Relaxed structures from a DFT study of one Bi atom on free-standing monolayer h-BN with a Stone-Wales defect

They can include metastable forms and reference structures, such as a clean host or a free molecule. Learned potentials proposed many of the starting structures, and made any amorphous part.

A slab (B36BiN36, net moment 1 μB), relaxed in r2SCAN+rVV10:
73
Lattice="14.9964 0 0 -7.4982 12.9873 0 0 0 14" pbc="T T F"
Bi -0.636 1.791 5.233
B 1.873 0.361 8.734
B 4.372 0.361 8.716
B 6.872 0.361 8.711
B 9.371 0.361 8.716
B 11.87 0.361 8.734
B 14.37 0.359 8.75
N 1.873 1.804 8.739
N 4.372 1.804 8.716
N 6.872 1.804 8.71
N 9.371 1.804 8.717
N 11.87 1.804 8.739
B 3.123 2.526 8.725
B 5.622 2.526 8.712
B 8.121 2.526 8.712
B 10.62 2.526 8.725
N -1.876 3.969 8.744
N 0.623 3.969 8.744
N 3.123 3.969 8.723
N 5.622 3.969 8.711
N 8.121 3.969 8.711
N 10.621 3.969 8.723
B -0.626 4.69 8.738
B 1.873 4.69 8.728
B 4.372 4.69 8.715
B 6.872 4.69 8.71
B 9.371 4.69 8.715
B 11.87 4.69 8.728
N -3.126 6.133 8.72
N -0.627 6.133 8.725
N 1.873 6.133 8.72
N 4.372 6.133 8.713
N 6.872 6.133 8.71
N 9.371 6.133 8.713
B -1.876 6.854 8.72
B 0.623 6.855 8.72
B 3.123 6.855 8.715
B 5.622 6.854 8.711
B 8.121 6.854 8.711
B 10.621 6.855 8.715
N -4.376 8.297 8.713
N -1.876 8.297 8.714
N 0.623 8.297 8.715
N 3.123 8.298 8.713
N 5.622 8.297 8.713
N 8.121 8.297 8.713
B -3.126 9.019 8.713
B -0.627 9.019 8.713
B 1.873 9.019 8.713
B 4.372 9.019 8.714
B 6.872 9.019 8.715
B 9.371 9.019 8.714
N -5.625 10.462 8.718
N -3.126 10.462 8.713
N -0.627 10.462 8.711
N 1.873 10.462 8.713
N 4.372 10.462 8.719
N 6.872 10.462 8.722
B -4.376 11.183 8.717
B -1.876 11.184 8.712
B 0.623 11.184 8.712
B 3.123 11.183 8.718
B 5.622 11.183 8.727
B 8.121 11.183 8.726
N -6.875 12.626 8.74
N -4.376 12.627 8.721
N -1.876 12.627 8.711
N 0.623 12.627 8.712
N 3.123 12.627 8.722
N 5.622 12.626 8.741
N -0.626 1.804 8.767
B 0.625 2.527 8.751
B 13.119 2.526 8.752
